Relaxed crystal structures

CuSbTe (C2/m), relaxed in vdW-DF3-opt2:
{"group": "C2/m", "cell": {"a": 11.399, "b": 4.277, "c": 6.985, "beta": 103.34}, "sites": [["Cu", "4i", 0.1864, 0, 0.4729], ["Sb", "4i", 0.1993, 0, 0.8648], ["Te", "4i", 0.4132, 0, 0.7038]]}

CuTe (Pmmn), relaxed in vdW-DF3-opt2:
{"group": "Pmmn", "origin": 2, "cell": {"a": 3.218, "b": 3.992, "c": 6.999}, "sites": [["Cu", "2b", 0.25, 0.75, 0.4606], ["Te", "2a", 0.25, 0.25, 0.222]]}

Ba3SbTe (P3m1), relaxed in vdW-DF3-opt2:
{"group": "P3m1", "cell": {"a": 4.978, "c": 12.04}, "sites": [["Ba", "1a", 0, 0, 0.178], ["Sb", "1b", "1/3", "2/3", 0.3213], ["Ba", "1c", "2/3", "1/3", 0.4806], ["Te", "1a", 0, 0, 0.6675], ["Ba", "1b", "1/3", "2/3", 0.8161]]}

KCu2Sb (P-3m1), relaxed in vdW-DF3-opt2:
{"group": "P-3m1", "cell": {"a": 4.311, "c": 13.006}, "sites": [["K", "2d", "1/3", "2/3", 0.6585], ["Cu", "2d", "1/3", "2/3", 0.9504], ["Cu", "2c", 0, 0, 0.0983], ["Sb", "2d", "1/3", "2/3", 0.1569]]}

KCu2Sb (C2/m), relaxed in vdW-DF3-opt2:
{"group": "C2/m", "cell": {"a": 7.652, "b": 4.319, "c": 12.859, "beta": 93.44}, "sites": [["K", "4i", 0.1784, 0, 0.1627], ["Cu", "4i", 0.2158, 0, 0.4431], ["Cu", "4i", 0.455, 0, 0.5955], ["Sb", "4i", 0.1293, 0, 0.6523]]}

CsCu2Sb (C2/m), relaxed in vdW-DF3-opt2:
{"group": "C2/m", "cell": {"a": 7.722, "b": 4.353, "c": 14.164, "beta": 93.39}, "sites": [["Cs", "4i", 0.1758, 0, 0.1748], ["Cu", "4i", 0.2167, 0, 0.4482], ["Cu", "4i", 0.4537, 0, 0.5865], ["Sb", "4i", 0.1279, 0, 0.6362]]}

CsCu2Sb (C2/m), relaxed in r2SCAN+rVV10:
{"group": "C2/m", "cell": {"a": 7.652, "b": 4.322, "c": 14.341, "beta": 95.6}, "sites": [["Cs", "4i", 0.1514, 0, 0.177], ["Cu", "4i", 0.2141, 0, 0.4487], ["Cu", "4i", 0.4596, 0, 0.585], ["Sb", "4i", 0.1374, 0, 0.6336]]}

Cs2Cu7Sb2 (P321), relaxed in vdW-DF3-opt2:
{"group": "P321", "cell": {"a": 4.46, "c": 16.017}, "sites": [["Cs", "2d", "1/3", "2/3", 0.3486], ["Cu", "2d", "1/3", "2/3", 0.1247], ["Cu", "2d", "1/3", "2/3", 0.8725], ["Cu", "3e", 0.3301, 0, 0], ["Sb", "2c", 0, 0, 0.179]]}

Cs3Cu8Sb4 (C2/m), relaxed in vdW-DF3-opt2:
{"group": "C2/m", "cell": {"a": 7.687, "b": 4.317, "c": 24.111, "beta": 99.66}, "sites": [["Cs", "2a", 0, 0, 0], ["Cs", "4i", 0.7925, 0, 0.3952], ["Cu", "4i", 0.1048, 0, 0.1701], ["Cu", "4i", 0.4264, 0, 0.1491], ["Cu", "4i", 0.6942, 0, 0.2313], ["Cu", "4i", 0.372, 0, 0.2521], ["Sb", "4i", 0.7415, 0, 0.1191], ["Sb", "4i", 0.0574, 0, 0.2831]]}

CsCu2Sb (P4/nmm), relaxed in vdW-DF3-opt2:
{"group": "P4/nmm", "origin": 2, "cell": {"a": 5.153, "c": 8.88}, "sites": [["Cs", "2c", 0.25, 0.25, 0.653], ["Cu", "4d", 0, 0, 0], ["Sb", "2c", 0.25, 0.25, 0.2037]]}

CsCu2Sb (P4212), relaxed in vdW-DF3-opt2:
{"group": "P42_12", "cell": {"a": 5.039, "c": 8.896}, "sites": [["Cs", "2c", 0, 0.5, 0.3466], ["Cu", "4e", 0.3251, 0.3251, 0], ["Sb", "2c", 0, 0.5, 0.7999]]}
